Relaxed surfaces of Ba2Ru3O10 (C2/m)

Miller indices refer to the conventional cell with roughly a = 18.6 Å, b = 5.9 Å, c = 7.9 Å, beta = 112.6°. A slab's termination, or an adsorbate's site, needn't be the most stable one. Unless it was free, the lattice is the bulk crystal's, which may come from another functional.

A (20-1) slab (16 Ba, 80 O and 24 Ru atoms, net moment 1.2 μB), relaxed in r2SCAN with the first 56 atoms held:
120
Lattice="9.9729 0 0 -3.3614 11.2198 0 0 0 29.8531" pbc="T T F"
O 4.794 0.079 12.6
O 2.144 0.709 12.627
O 3.995 2.72 12.598
O 3.106 5.704 12.6
O 0.459 6.326 12.613
O 7.514 6.965 12.65
O 2.322 8.319 12.595
O 9.182 1.353 12.661
O 8.469 4.079 12.745
O 6.807 9.688 12.734
O 4.984 7.705 12.95
O 6.647 2.092 12.971
Ba 1.394 3.543 13.084
O 5.631 4.851 13.122
Ba -0.278 9.145 13.082
O 3.966 10.422 13.122
Ru 6.114 0.433 13.972
Ru 5.281 3.161 13.972
Ru 4.417 6.086 13.972
Ru 3.616 8.728 13.971
O 4.067 4.392 14.821
O 2.402 9.963 14.821
Ba 0.027 0.051 14.86
Ba -1.662 5.668 14.861
O 4.748 1.503 14.972
O 3.049 7.109 14.994
O 1.226 5.125 15.21
O -0.436 10.735 15.198
O 7.399 0.874 15.345
O 2.212 2.241 15.282
O -0.722 2.885 15.317
O 6.6 3.515 15.343
O 5.711 6.495 15.348
O 0.52 7.849 15.294
O -2.398 8.488 15.33
O 4.927 9.11 15.344
Ru 3.158 1.003 16.124
Ru 1.455 6.609 16.146
Ru 7.824 2.457 16.362
Ru 6.145 8.062 16.374
O 1.614 0.555 17.196
O -0.078 6.166 17.208
O 4.33 0.144 17.415
O 8.972 1.298 17.444
Ba 5.193 4.734 17.421
O 2.633 5.751 17.431
Ba 3.517 10.327 17.417
O 3.646 2.445 17.472
Ba 1.086 3.462 17.482
O 8.126 4.098 17.451
O 7.28 6.898 17.459
O 1.949 8.052 17.488
Ba -0.6 9.088 17.486
O 6.445 9.708 17.451
O 6.357 2.03 17.695
O 4.665 7.641 17.707
O 6.319 8.214 7.83
Ba 1.799 6.69 7.904
Ba 3.476 0.87 8.064
O 6.663 3.399 8.093
O 6.37 0.613 8.158
O 0.644 1.815 8.28
O 0.961 9.532 8.272
O 0.071 4.559 8.375
O 4.526 6.17 8.433
O -0.732 7.47 8.429
O -1.601 10.155 8.436
O 2.602 3.869 8.465
O 3.592 8.457 8.688
Ru 5.211 7.736 8.976
Ru 1.065 3.269 9.147
Ru 6.65 2.057 9.155
Ru -0.487 9.027 9.268
O 5.036 1.795 10.024
O 7.874 1.208 10.332
Ba -1.421 5.708 10.301
O 2.092 5.719 10.281
O 2.416 2.105 10.356
O 6 6.741 10.389
O 5.336 9.029 10.417
Ba 0.398 0.081 10.484
Ba 4.514 4.442 10.515
O 0.852 8.037 10.534
Ba 2.779 10.173 10.464
O 0.026 10.756 10.477
O 7.093 3.481 10.581
O 0.026 3.324 10.739
O -1.922 8.607 10.678
Ru 3.53 1.131 11.577
Ru 1.816 6.819 11.662
Ru 6.561 8.19 11.816
Ru 8.171 2.595 11.883
Ru 0.12 0.115 18.489
Ru -1.538 5.731 18.508
Ru 4.795 1.59 18.786
Ru 3.109 7.204 18.816
O 5.746 0.353 19.593
O -0.318 4.607 19.583
O 7.063 5.308 19.618
O 4.067 5.96 19.603
O -1.159 7.358 19.587
O 5.352 10.913 19.58
O 0.44 1.72 19.665
O 5.058 3.038 19.747
O -2.084 10.195 19.663
O 3.381 8.657 19.759
O 3.185 1.069 19.87
Ba 7.766 2.518 19.898
Ba 6.112 8.044 19.904
O 1.571 6.701 20.048
O 2.355 3.791 20.179
O 0.635 9.51 20.162
Ru 1.793 2.148 20.804
Ru -0.72 10.604 20.803
Ru 0.948 4.982 20.86
Ru 0.1 7.769 20.856
O 0.742 3.377 21.883
O -0.928 9.011 21.893
O 2.117 0.746 22.03
O 0.135 6.256 22.016

A (310) slab (24 Ba, 120 O and 36 Ru atoms, net moment 1.8 μB), relaxed in r2SCAN with the first 62 atoms held:
180
Lattice="12.6401 0 0 -4.2522 15.0641 0 0 0 28.0691" pbc="T T F"
O 2.179 6.955 11.99
O 0.053 14.487 11.99
O 10.535 0.823 12.307
O -1.795 7.001 12.349
O 8.412 8.328 12.304
O -3.93 14.526 12.356
Ba 2.177 1.51 12.56
O -0.238 2.682 12.617
Ba 0.06 9.05 12.556
O -2.364 10.198 12.614
Ba 6.562 1.284 12.66
Ba 4.426 8.81 12.674
O 8.753 2.945 12.841
O 6.627 10.453 12.836
Ru 10.676 2.722 13.012
Ru 7.514 6.67 12.981
Ru 8.549 10.223 13.007
Ru 5.42 14.213 12.951
O 1.974 4.586 13.257
O -0.138 12.11 13.257
O 4.531 3.097 13.395
O 2.411 10.65 13.399
O 10.856 4.512 13.671
O 8.729 12.028 13.672
O 6.548 5.223 13.808
O 4.013 6.298 13.808
O 4.452 12.766 13.782
O 1.9 13.835 13.799
Ru 2.106 6.296 13.866
Ru -0.01 13.82 13.866
O 0.161 6.388 14.038
O -1.959 13.902 14.031
Ru -1.788 6.47 14.203
Ru -3.904 13.993 14.203
O 8.546 0.002 14.261
O 8.942 6.455 14.27
O 6.39 7.523 14.287
O 6.829 13.991 14.261
O 4.238 0.713 14.398
O 2.113 8.262 14.397
O 10.563 2.128 14.674
O 8.431 9.639 14.67
O 0.481 0.64 14.812
O -1.66 8.179 14.812
Ru 4.419 2.503 15.057
Ru 5.422 6.076 15.118
Ru 2.293 10.066 15.062
Ru 3.328 13.619 15.088
O 6.341 2.281 15.229
O 4.216 9.836 15.233
Ba 8.533 3.941 15.409
Ba 6.416 11.479 15.395
O 2.692 2.543 15.452
Ba 0.277 3.715 15.51
O 0.567 10.092 15.455
Ba -1.858 11.24 15.513
O 2.132 5.763 15.713
O -0.003 13.288 15.721
O 4.559 4.402 15.762
O 2.431 11.962 15.765
O 10.789 5.802 16.079
O 8.663 13.334 16.079
O 0.84 0.434 7.339
O -1.38 7.988 7.348
O 1.345 11.241 7.97
O 3.498 3.645 8.064
O 8.17 0.762 8.185
O 0.482 3.465 8.154
O 2.565 8.214 8.238
O -1.658 11.073 8.218
O 4.585 0.711 8.287
Ba 3.953 10.483 8.598
Ba 10.588 2.347 8.749
Ba 6.193 2.756 8.666
O 5.97 8.57 8.705
Ba 8.586 9.869 8.672
Ru 1.996 4.009 8.829
Ru -0.105 11.584 8.846
O 6.072 5.591 8.914
Ru 1.068 0.174 8.977
Ru -1.062 7.685 8.973
O 3.922 13.195 9.146
O 6.473 11.314 9.214
O 8.647 4.106 9.278
O 1.804 5.74 9.252
O -0.295 13.305 9.31
O 10.663 6.246 9.735
Ru 6.144 7.131 9.705
O 8.052 7.419 9.706
O 8.518 13.796 9.731
Ru 3.998 14.86 9.674
O 5.952 14.995 9.68
Ru 2.399 7.689 9.917
Ru 4.484 0.193 9.975
O 0.424 7.87 10.025
O 2.515 0.317 10.095
O -0.079 1.171 10.14
O 4.205 7.108 10.124
O -2.2 8.663 10.134
O 2.078 14.798 10.132
O 8.161 1.847 10.453
O 2.067 3.427 10.513
O 0.035 10.971 10.514
O 2.63 9.329 10.648
O 4.704 1.858 10.688
Ru 8.428 3.655 10.986
Ru 9.452 7.188 11.017
Ru 6.415 11.358 11.027
Ru 7.331 14.774 10.995
O 10.406 3.431 11.121
O 8.322 10.906 11.071
O 4.608 11.039 11.093
O 6.681 3.793 11.305
Ba -0.048 5.118 11.456
Ba -2.159 12.643 11.457
Ba 4.24 4.852 11.582
O 6.164 6.971 11.564
Ba 2.26 12.433 11.563
O 4.087 14.44 11.582
O 8.561 5.57 11.677
O 6.479 13.096 11.679
O 4.399 7.2 16.413
O 2.248 14.712 16.374
Ba 10.717 0.329 16.496
O 6.806 5.813 16.491
Ba 8.723 7.896 16.494
O 4.64 13.39 16.473
Ba 2.483 0.104 16.617
Ba 0.376 7.65 16.609
O 6.284 8.977 16.767
Ru 6.559 1.382 17.041
O 8.364 1.706 16.975
O 4.649 1.825 16.993
Ru 3.522 5.565 17.048
O 2.562 9.349 16.954
Ru 4.538 9.123 17.089
Ru 1.386 13.055 17.075
O 10.351 3.417 17.433
O 8.267 10.904 17.382
O 0.294 1.798 17.553
O -1.738 9.342 17.55
O 4.814 10.929 17.611
O 2.527 4.089 17.92
O 8.738 5.595 17.902
O 0.41 11.591 17.936
O 6.641 13.023 17.938
O -2.184 12.447 17.975
O -0.1 4.908 18.059
Ru 8.487 12.572 18.092
Ru 10.555 5.062 18.159
O 2.313 6.503 18.33
O 0.198 14.028 18.345
O 4.903 5.321 18.382
Ru 6.81 5.64 18.36
O 2.767 12.832 18.388
Ru 4.72 12.964 18.387
O -3.635 14.523 18.749
O -1.555 7.019 18.798
O 4.326 8.679 18.803
O 6.494 1.372 18.852
O 4.8 14.63 18.909
Ru 1.401 5.061 19.091
O 6.875 7.162 19.134
Ru -0.739 12.584 19.095
Ru 0.43 1.18 19.22
O 6.964 4.095 19.215
Ru -1.687 8.753 19.232
Ba 2.37 10.421 19.332
Ba 4.394 2.859 19.38
Ba 6.769 10.04 19.404
Ba 9.006 2.257 19.47
O 1.985 1.682 19.848
O 10.371 4.54 19.838
O 8.39 12.058 19.783
O -0.16 9.255 19.912
O 4.795 12.008 19.885
O 9.454 9.134 19.999
O 11.622 1.522 20.101
O 1.733 4.751 20.711
O -0.508 12.314 20.732

A (310) slab (24 Ba, 120 O and 36 Ru atoms, net moment 0.2 μB), relaxed in r2SCAN with the first 60 atoms held:
180
Lattice="12.6401 0 0 -4.2522 15.0641 0 0 0 27.7547" pbc="T T F"
O 2.786 4.694 12.034
O 0.352 6.021 11.99
O 0.651 12.22 12.041
O -1.776 13.581 11.993
Ba 4.64 6.743 12.241
Ba 2.506 14.268 12.245
O 4.343 0.376 12.302
O 2.216 7.891 12.299
Ba 6.89 14.042 12.346
Ba 9.006 6.504 12.359
O 0.694 0.638 12.526
O -1.433 8.147 12.522
Ru -2.639 11.906 12.636
Ru 2.616 0.415 12.697
Ru -0.546 4.363 12.666
Ru 0.49 7.916 12.692
O 6.554 2.279 12.942
O 4.442 9.804 12.943
O 9.112 0.791 13.08
O 6.991 8.344 13.084
O 2.796 2.206 13.357
O 0.669 9.721 13.357
O 11.129 2.917 13.494
O 8.594 3.991 13.494
O 9.033 10.46 13.468
O 6.481 11.528 13.485
Ru 6.687 3.99 13.551
Ru 4.57 11.513 13.552
O 4.742 4.081 13.724
O 2.621 11.595 13.716
Ru 2.793 4.163 13.889
O -1.231 11.685 13.947
Ru 0.676 11.686 13.889
O 8.874 12.759 13.946
O 0.882 4.148 13.956
O 10.97 5.217 13.973
O 6.694 5.955 14.083
O 4.567 13.47 14.083
O 0.372 7.332 14.356
O -1.749 14.885 14.36
O 2.921 5.872 14.498
O 0.809 13.397 14.498
Ru 8.999 0.197 14.743
Ru 6.873 7.76 14.748
Ru 10.002 3.77 14.804
Ru 7.909 11.313 14.774
O 8.796 7.529 14.918
O 6.669 15.038 14.914
O 7.273 0.236 15.138
Ba 0.473 1.634 15.095
O 5.147 7.785 15.141
Ba -1.643 9.172 15.081
Ba 4.858 1.408 15.195
Ba 2.723 8.933 15.199
O 9.139 2.096 15.447
O 6.712 3.457 15.399
O 4.577 10.982 15.406
O 7.011 9.655 15.45
O 2.73 3.495 15.765
O 0.604 11.027 15.765
O 3.196 5.668 7.009
O 1.076 13.217 7.016
O 8.028 1.386 7.636
O 5.907 8.933 7.644
O 5.024 1.222 7.868
O 7.17 5.905 7.943
O 2.905 8.735 7.856
O 5.036 13.435 7.941
Ba 10.628 0.625 8.29
Ba 8.506 8.157 8.289
Ba 2.635 0.066 8.365
Ba 0.508 7.585 8.357
O 8.412 13.865 8.441
Ru 6.575 1.737 8.504
O 10.536 6.331 8.454
Ru 4.444 9.271 8.501
O 8.496 10.89 8.542
O 10.599 3.356 8.556
Ru 3.507 5.382 8.637
Ru 1.386 12.923 8.642
O 0.518 1.514 8.904
O -1.601 9.046 8.901
O 4.224 10.998 8.944
O 6.373 3.465 8.954
O 2.589 3.94 9.411
Ru 10.711 4.858 9.407
O -0.008 5.109 9.385
O 0.465 11.481 9.414
Ru 8.59 12.393 9.393
O -2.129 12.658 9.384
Ru 6.959 5.382 9.62
Ru 4.834 12.909 9.618
O 4.981 5.592 9.693
O 2.858 13.128 9.702
O 2.376 6.373 9.817
O 0.259 13.918 9.826
O 8.773 4.84 9.898
O 6.651 12.356 9.873
O 6.705 1.14 10.184
O 4.573 8.679 10.182
O 7.174 7.026 10.362
O 5.063 14.551 10.36
Ru 0.466 1.534 10.716
Ru 1.41 4.916 10.685
Ru -1.655 9.054 10.713
Ru -0.712 12.46 10.684
O 2.376 1.088 10.756
O 11.289 1.237 10.781
O 0.251 8.595 10.753
O 9.169 8.756 10.777
Ba 4.557 2.81 11.139
Ba 2.427 10.334 11.147
O 8.634 12.17 11.24
Ba 8.878 2.524 11.283
O 10.752 4.63 11.255
Ba 6.759 10.059 11.274
O 0.521 3.27 11.382
O -1.593 10.794 11.362
O 6.625 4.616 11.689
O 4.506 12.14 11.684
O 8.963 4.899 16.083
O 6.848 12.421 16.07
O 11.347 3.533 16.167
Ba 0.602 5.544 16.21
O 9.233 11.071 16.153
Ba -1.519 13.08 16.197
Ba 4.966 5.341 16.294
Ba 2.836 12.86 16.301
O -1.792 6.684 16.435
O -3.914 14.213 16.431
O 7.138 7.047 16.639
O 5.013 14.556 16.635
Ru 8.127 3.255 16.724
Ru 5.996 10.794 16.733
Ru 9.109 6.82 16.781
Ru 6.986 14.33 16.776
O 2.327 1.068 17.077
O 0.201 8.601 17.076
O 2.819 7.036 17.234
O 0.692 14.571 17.232
O 11.495 1.061 17.333
O 9.379 8.609 17.328
O 7.139 1.784 17.624
O 0.71 3.199 17.616
O 5.013 9.316 17.632
O -1.412 10.737 17.615
O 4.515 2.62 17.679
O 2.388 10.153 17.684
Ru 2.545 2.731 17.795
Ru 0.418 10.264 17.796
O 6.909 4.185 18.01
O 4.777 11.727 18.017
O 9.489 3.019 18.06
Ru 11.427 3.179 18.078
O 7.364 10.559 18.064
Ru 9.303 10.718 18.07
O 3.048 4.708 18.467
O 8.899 6.353 18.486
O 0.92 12.243 18.468
O 6.777 13.859 18.478
O -1.124 4.847 18.585
O -3.248 12.387 18.573
Ru 5.986 2.755 18.765
Ru 3.859 10.289 18.771
Ru 2.904 6.436 18.909
Ru 0.777 13.972 18.907
Ba 9.11 0.602 19.002
Ba 6.976 8.151 19.015
Ba 0.841 0.14 19.08
Ba -1.284 7.677 19.085
O 2.433 2.211 19.481
O 0.306 9.743 19.482
O 11.52 2.212 19.562
O 4.437 6.951 19.559
O 9.398 9.755 19.557
O 2.312 14.486 19.552
O 1.42 6.819 19.699
O -0.704 14.357 19.7
O 6.228 2.485 20.402
O 4.109 10.02 20.407

A (310) slab (24 Ba, 120 O and 36 Ru atoms, net moment 1.6 μB), relaxed in r2SCAN:
180
Lattice="12.6401 0 0 -4.2522 15.0641 0 0 0 29.6245" pbc="T T F"
O 1.395 5.587 7.606
O -0.589 13.139 7.738
O 4.585 3.341 7.967
O 2.253 10.909 7.964
O 2.18 13.888 8.254
O 4.086 6.409 8.414
Ru 2.3 6.611 8.608
O 4.493 12.575 8.596
Ru 0.474 14.14 8.634
O 4.159 0.762 8.686
O 6.694 6.058 8.668
O 1.931 8.333 8.752
O 8.723 0.192 9.171
Ru 4.492 2.61 9.506
Ru 2.319 10.298 9.546
Ru 3.702 13.773 9.577
O 6.335 2.309 9.787
Ru 5.394 6.063 9.797
O 4.124 9.891 9.764
O 2.766 2.516 9.966
O 0.615 10.119 10.074
Ba 8.461 4.036 10.205
Ba 6.405 11.511 10.173
O 2.116 5.903 10.322
O 0.013 13.442 10.311
O 4.615 4.424 10.408
O 2.47 12.108 10.361
Ba 0.511 3.754 10.513
Ba -1.622 11.326 10.469
O 10.547 5.994 10.84
O 8.519 13.43 10.81
O 2.346 14.627 10.911
O 4.362 7.196 11
O 6.196 9.026 10.971
O 6.87 5.865 11.14
O 4.885 13.423 11.068
O 8.36 1.639 11.276
O 4.741 1.667 11.43
Ba 2.501 0.185 11.494
Ba 0.437 7.755 11.519
O 2.643 9.324 11.534
Ba 10.756 0.432 11.591
Ba 8.591 7.904 11.645
Ru 4.507 9.118 11.647
Ru 6.613 1.526 11.686
O 10.652 3.503 11.732
Ru 3.517 5.553 11.727
Ru 1.416 13.075 11.722
O 8.508 10.971 11.817
O 0.449 1.785 12.001
O -1.648 9.346 12.093
O 4.793 10.897 12.295
O 6.721 3.323 12.387
O 2.479 4.088 12.461
Ru 10.691 5.192 12.526
O -0.017 5.275 12.514
O 0.383 11.622 12.463
Ru 8.583 12.712 12.533
O -2.12 12.75 12.51
O 8.742 5.082 12.8
O 6.654 12.703 12.827
Ru 4.715 12.83 12.94
O 4.898 5.329 13.017
Ru 6.809 5.295 12.964
O 2.386 6.45 13.01
O 2.794 12.795 13.003
O 0.274 13.937 12.992
O 6.57 0.899 13.326
O 10.579 7.066 13.303
O 4.577 8.546 13.319
O -4.076 14.582 13.272
O 7.002 7.01 13.591
O 4.82 14.547 13.557
Ru 0.379 1.359 13.833
O 2.36 1.087 13.934
Ru 1.426 4.966 13.862
O 0.188 8.615 13.946
Ru -1.776 8.886 13.861
Ru -0.7 12.476 13.862
O 11.2 1.41 14.036
Ba 4.482 2.792 14.08
O 9.102 8.992 14.149
Ba 2.371 10.274 14.144
Ba 8.868 2.552 14.269
Ba 6.731 10.15 14.296
O 0.525 3.262 14.44
O 10.761 4.552 14.45
O -1.598 10.802 14.468
O 8.641 12.099 14.455
O 6.759 4.649 14.812
O 4.633 12.181 14.812
O 2.758 4.746 15.175
O 0.354 6.036 15.185
O 0.626 12.263 15.169
O -1.775 13.559 15.156
Ba 2.536 14.212 15.328
Ba 4.651 6.745 15.355
O 4.417 0.305 15.476
Ba 9.037 6.505 15.544
Ba 6.896 14.088 15.48
O 2.319 7.888 15.588
O 0.69 0.682 15.679
O -1.481 8.21 15.691
Ru 2.655 0.412 15.763
Ru -0.547 4.332 15.763
Ru 0.5 7.938 15.792
Ru -2.673 11.885 15.762
O 6.517 2.287 16.034
O 4.447 9.815 16.067
O 8.942 0.752 16.305
O 2.94 2.232 16.322
O 6.949 8.398 16.299
O 0.703 9.78 16.352
O 11.133 2.848 16.614
O 8.621 3.968 16.608
O 8.993 10.424 16.632
O 6.473 11.566 16.621
Ru 6.71 4.003 16.661
Ru 4.552 11.532 16.685
O 4.776 4.215 16.824
O 2.613 11.659 16.797
O 0.895 4.023 17.111
Ru 2.828 4.106 17.098
O -1.253 11.611 17.114
Ru 0.684 11.65 17.092
O 11.04 5.209 17.164
O 6.798 5.974 17.238
O 8.884 12.74 17.161
O 4.474 13.464 17.329
O -1.725 15.015 17.532
O 0.43 7.512 17.623
O 0.758 13.391 17.808
Ru 10.002 3.744 17.898
O 2.867 5.795 17.893
Ru 6.906 7.771 17.939
Ru 7.851 11.287 17.903
Ru 9.012 0.179 17.978
Ba 4.928 1.393 17.979
Ba 2.763 8.865 18.033
Ba 0.441 1.542 18.106
Ba -1.622 9.112 18.131
O 6.623 15.037 18.09
O 8.778 7.63 18.195
O 5.159 7.659 18.348
O 6.649 3.433 18.485
O 9.157 2.102 18.624
O 4.382 10.939 18.556
O 7.323 0.272 18.654
O 6.921 9.734 18.713
O 2.972 3.304 18.784
O 0.748 10.932 18.814
Ba 0.368 5.543 19.112
O 8.904 4.873 19.217
Ba -1.752 13.036 19.156
O 11.403 3.395 19.302
O 9.254 10.919 19.314
O 6.797 12.253 19.264
Ba 5.058 5.261 19.419
Ba 2.862 12.85 19.452
O -3.988 14.243 19.551
O -1.887 6.782 19.659
Ru 8.125 3.234 19.827
O 7.183 6.989 19.837
O 5.143 14.471 19.86
Ru 5.565 10.588 20.048
Ru 9.027 6.688 20.119
Ru 6.948 14.063 20.078
O 4.796 9.105 20.453
O 11.588 0.964 20.872
O 9.36 8.535 20.939
Ru 11.219 2.687 21.017
O 6.825 3.239 20.957
Ru 8.793 10.221 20.99
O 4.774 11.786 21.029
O 9.433 2.889 21.21
O 7.087 10.474 21.371
O 8.934 5.957 21.657
O 7.014 13.453 21.661
O -2.784 11.222 21.886
O -0.516 3.71 22.018

A (111) slab (16 Ba, 80 O and 24 Ru atoms, net moment 2 μB), relaxed in r2SCAN with the first 58 atoms held:
120
Lattice="9.6542 0 0 0.9798 9.7133 0 0 0 32.4863" pbc="T T F"
O 9.503 8.276 12.305
Ru 5.389 3.823 12.443
O 2.166 2.148 12.531
Ru 1.847 4.118 12.591
O 2.246 9.205 12.837
O 1.475 5.981 12.913
Ba 4.079 7.145 13.015
O 3.873 0.14 13.131
O 3.684 4.406 13.115
Ru 9.995 9.503 13.484
O 5.559 2.51 13.693
O 6.188 5.108 13.681
O 6.824 7.7 13.682
Ru 2.376 0.672 13.909
O 8.694 5.786 14.244
O 7.522 0.332 14.258
Ba 8.304 3.043 14.342
O 1.256 4.191 14.426
O 0.473 0.975 14.55
Ru 0.886 6.051 14.745
Ru 6.992 6.385 14.928
O 10.203 8.028 14.858
O 2.87 1.909 15.077
O 3.573 9.025 15.241
O 2.708 6.371 15.318
Ba 5.319 0.092 15.713
Ba 4.248 4.094 15.81
O 5.273 6.95 15.761
O 7.838 7.529 16.204
O 6.973 4.875 16.282
O 6.696 2.278 16.445
Ru 3.554 7.515 16.595
O 9.997 5.871 16.664
Ru 9.66 7.848 16.777
O 9.093 3.211 16.973
O 9.29 9.708 17.097
Ba 1.262 1.143 17.18
O 2.044 3.855 17.265
O 1.852 8.114 17.279
Ru 7.19 3.514 17.614
O 4.007 1.676 17.83
O 3.722 6.2 17.841
O 4.358 8.792 17.841
Ru 0.551 4.397 18.039
O 5.693 4.046 18.392
O 6.862 9.493 18.408
Ba 6.467 6.755 18.508
O 9.071 7.918 18.61
O 8.3 4.695 18.685
Ru 7.72 0.068 18.931
O 7.4 2.038 18.992
Ru 4.177 0.363 19.08
O 1.043 5.624 19.217
O 0.768 3.024 19.38
O 9.551 0.37 19.484
O 2.465 0.939 19.913
Ba 3.491 3.793 19.854
Ba 2.418 7.8 19.973
O 7.861 8.158 6.628
O 2.132 0.055 7.467
O 5.236 0.777 7.775
Ru 7.173 8.832 7.989
O 1.565 4.241 8.11
Ru 3.472 0.397 8.404
O 3.929 5.545 8.501
O 5.359 8.363 8.511
O 3.388 2.247 8.777
O 6.447 6.088 8.787
Ba 5.763 3.529 8.87
Ru 2.226 5.403 9.173
O 8.305 2.85 9.267
O 8.175 9.132 9.433
O 0.882 6.497 9.51
Ru 5.153 6.749 9.825
O 3.132 0.345 10.242
O 0.918 1.913 10.207
O 3.361 7.102 10.231
Ba 1.441 8.978 10.204
Ru 2.722 2.265 10.612
O 2.431 4.255 10.654
Ru 8.892 2.609 10.872
O 5.252 5.278 11.005
O 5.985 7.773 11.018
O 4.581 2.604 11.134
O 7.104 3.412 11.566
Ba 8.103 6.151 11.62
Ba 6.012 0.383 11.815
O 9.633 3.934 11.927
O 8.612 1.149 11.956
O 5.011 1.544 20.373
O 4.677 6.016 20.534
O 5.117 8.594 20.524
Ru 0.746 1.549 20.715
O 8.164 9.567 20.849
Ru 6.865 1.753 20.886
O 7.252 6.932 21.117
Ba 9.035 4.846 21.233
O 6.491 3.752 21.279
O 8.701 2.145 21.437
O 9.968 7.319 21.697
O 1.759 3.107 21.789
Ru 5.272 7.139 21.817
O 0.989 0.433 22.148
Ru 8.252 7.816 22.469
Ba 3.764 0.613 22.586
O 3.747 7.738 22.614
O 6.293 1.806 22.734
O 4.057 3.244 22.978
Ru 5.776 3.786 22.974
O 5.516 5.625 22.953
O 6.397 8.245 22.96
O 8.99 9.112 23.489
Ru 1.997 3.593 23.565
O 8.433 6.496 23.585
O 9.897 3.998 23.713
Ba 1.503 7.49 23.84
Ba 8.639 1.778 24.025
O 2.594 5.132 24.147
O 6.779 3.742 24.386
O 2.026 2.166 24.586

A (31-3) slab (24 Ba, 120 O and 36 Ru atoms, net moment 1.2 μB), relaxed in r2SCAN with the first 83 atoms held:
180
Lattice="12.6401 0 0 -1.5755 12.9272 0 0 0 31.4204" pbc="T T F"
Ba 2.048 0.537 12.5
O 0.694 10.712 12.636
Ba 6.433 0.561 12.746
Ru 7.58 4.427 12.744
O 9.112 11.287 12.666
O 0.21 7.974 12.846
O 4.343 10.417 12.815
Ru 2.616 10.804 12.901
O 8.705 2.918 13.143
O 9.077 8.341 13.055
O 4.249 4.922 13.258
O 0.275 5.277 13.327
O 8.942 5.632 13.397
O 4.486 7.637 13.512
O 4.114 2.213 13.6
O 8.848 0.137 13.84
O 0.341 2.581 13.809
Ru 8.999 12.677 13.753
Ru 5.61 6.128 13.91
Ba 6.758 9.994 13.909
O 2.504 12.195 13.989
O 10.921 12.77 14.018
Ba 11.142 10.018 14.155
O 6.683 4.547 14.531
O 2.11 6.796 14.524
Ru 0.203 6.85 14.544
O 10.898 7.043 14.512
Ru 8.949 7.225 14.485
O 7.038 7.284 14.521
O 2.476 9.538 14.482
Ba 10.669 4.044 14.873
O 10.879 1.292 15.04
O 6.663 1.888 15.03
Ba 2.395 4.08 15.137
Ru 3.518 7.97 15.147
O 1.888 1 15.212
O 8.819 11.487 15.245
Ru 0.161 1.381 15.312
O 5.061 11.858 15.445
O 4.645 6.458 15.544
O 0.228 8.436 15.632
O 8.886 8.796 15.71
O 4.903 9.155 15.789
O 0.486 11.133 15.876
O 0.07 5.734 15.975
Ru 6.545 3.283 16.108
O 4.819 3.664 16.208
O 8.952 6.104 16.176
Ba 4.312 0.584 16.284
Ru 1.613 9.621 16.273
O 0.044 2.776 16.39
O 8.468 3.372 16.381
Ba 8.678 0.62 16.548
O 0.024 0.117 16.89
O 2.655 8.053 16.939
O 10.733 10.307 16.9
Ru 8.822 10.366 16.935
O 6.874 10.548 16.909
Ru 4.929 10.741 16.877
O 3.021 10.795 16.896
Ba 6.629 7.573 17.265
O 6.85 4.821 17.402
O 2.627 5.396 17.431
Ba 11.013 7.597 17.512
Ru -0.479 11.463 17.51
O 6.366 2.083 17.612
O 10.498 4.527 17.58
Ru 8.772 4.914 17.667
O 2.592 2.451 17.821
O 0.645 9.954 17.908
O 8.829 11.959 18.023
O 4.856 12.314 18.093
O 0.882 12.669 18.163
O 10.642 1.746 18.278
O 8.695 9.25 18.365
Ru 2.515 6.787 18.519
O 0.788 7.174 18.606
O 4.921 9.617 18.574
Ru 11.766 0.237 18.676
Ba 0.274 4.103 18.675
O 8.66 6.305 18.755
O 4.437 6.879 18.784
Ba 4.658 4.127 18.921
O 5.057 5.155 7.525
O 4.711 1.494 8.498
O 2.981 11.637 8.603
O 2.662 5.762 8.85
O 0.008 0.725 8.858
Ru 4.421 5.688 9.031
O 6.869 8.58 9.053
O 2.567 0.404 9.315
Ba 2.019 3.078 9.265
Ba 6.656 3.151 9.419
O 6.556 5.804 9.491
Ru -0.396 12.165 9.458
Ru 4.541 0.126 9.606
O 10.606 2.562 9.728
O 8.559 12.701 9.739
O 0.318 10.549 9.868
O 6.422 0.061 9.955
O 4.623 7.264 9.971
Ba 4.395 9.892 10.071
Ru 6.751 12.731 10.078
O 4.328 4.296 10.214
O 0.643 7.885 10.217
Ru 6.836 7.365 10.345
Ru 11.522 1.036 10.354
Ba 8.981 10.031 10.418
O 8.604 7.289 10.502
O 8.317 1.532 10.71
O 0.43 4.794 10.694
O 11.005 12.267 10.813
O 6.596 11.15 10.892
O 4.209 1.783 11.009
O 0.363 2.086 11.067
O 8.601 4.151 11.089
Ru 0.345 9.199 11.324
O 2.746 12.064 11.316
Ru 9.738 2.617 11.538
O 11.212 9.391 11.451
Ba 10.846 6.414 11.581
O 6.385 8.467 11.622
O 2.331 9.306 11.582
Ba 2.456 6.543 11.804
O 6.183 3.223 12.08
O 2.316 3.565 12.075
O 6.534 5.968 12.132
O 10.693 1.024 12.164
Ru 4.254 3.283 12.168
Ru 0.359 3.698 12.156
O 11.095 3.775 12.195
O 8.244 0.871 19.223
O 8.615 3.628 19.218
Ru 6.346 0.955 19.272
O 4.393 1.052 19.319
O 0.541 1.437 19.347
Ru 2.464 1.378 19.253
O 11.224 11.605 19.277
Ba 2.681 11.045 19.616
O 2.806 8.285 19.832
O 11.352 9.06 19.824
Ba 6.931 11.158 19.846
Ru 9.585 2.051 19.866
O 6.575 8.198 19.986
O 2.367 5.534 20.126
Ru 4.8 8.385 20.096
O 10.736 0.53 20.331
O 6.35 2.546 20.363
O 2.691 2.885 20.412
O 11.013 3.222 20.515
O 6.779 5.314 20.592
O 4.703 12.784 20.725
O 11.252 6.213 20.939
O 9.151 10.263 20.936
Ru 7.838 3.638 21.042
Ba 8.844 7.482 21.04
Ru 10.92 10.206 21.085
O 2.329 0.404 21.213
O 4.486 9.697 21.2
O 0.352 4.202 21.327
Ba 0.761 7.717 21.365
O 0.488 10.342 21.417
O 4.823 7.034 21.541
O 8.806 2.14 21.691
Ru 11.056 4.613 21.729
O 9.182 4.893 21.7
Ru 2.178 4.446 21.807
O 11.187 11.784 21.904
Ba -0.031 1.547 22.04
Ru 5.552 5.429 21.964
Ba 4.652 1.617 22.161
O 4.165 4.322 22.271
O 10.911 9.023 22.398
Ru 0.68 11.916 22.362
O 6.712 3.928 22.541
O 2.443 11.841 22.523
O 1.926 5.841 22.812
O 2.087 3.076 22.917
O 11.231 4.125 23.332
O 0.058 12.395 23.887
